Relaxed crystal structures

KCuHfTe3 (P21/m), relaxed in r2SCAN+rVV10:
{"group": "P2_1/m", "cell": {"a": 8.563, "b": 4.113, "c": 10.754, "beta": 111.76}, "sites": [["K", "2e", 0.225, 0.25, 0.1951], ["Cu", "2e", 0.4175, 0.25, 0.8982], ["Hf", "2e", 0.8013, 0.25, 0.3301], ["Te", "2e", 0.4263, 0.25, 0.6588], ["Te", "2e", 0.7451, 0.25, 0.0559], ["Te", "2e", 0.9404, 0.25, 0.6269]]}
